Relaxed crystal structures

Pd3Te2 (P-421m), relaxed in r2SCAN:
{"group": "P-42_1m", "cell": {"a": 6.93, "c": 4.659}, "sites": [["Pd", "2a", 0, 0, 0], ["Pd", "4e", 0.1489, 0.6489, 0.7778], ["Te", "4e", 0.278, 0.778, 0.2721]]}

Pd4Te3 (I-43d), relaxed in r2SCAN:
{"group": "I-43d", "cell": {"a": 8.25}, "sites": [["Pd", "16c", 0.0934, 0.0934, 0.0934], ["Te", "12a", 0.375, 0, 0.25]]}
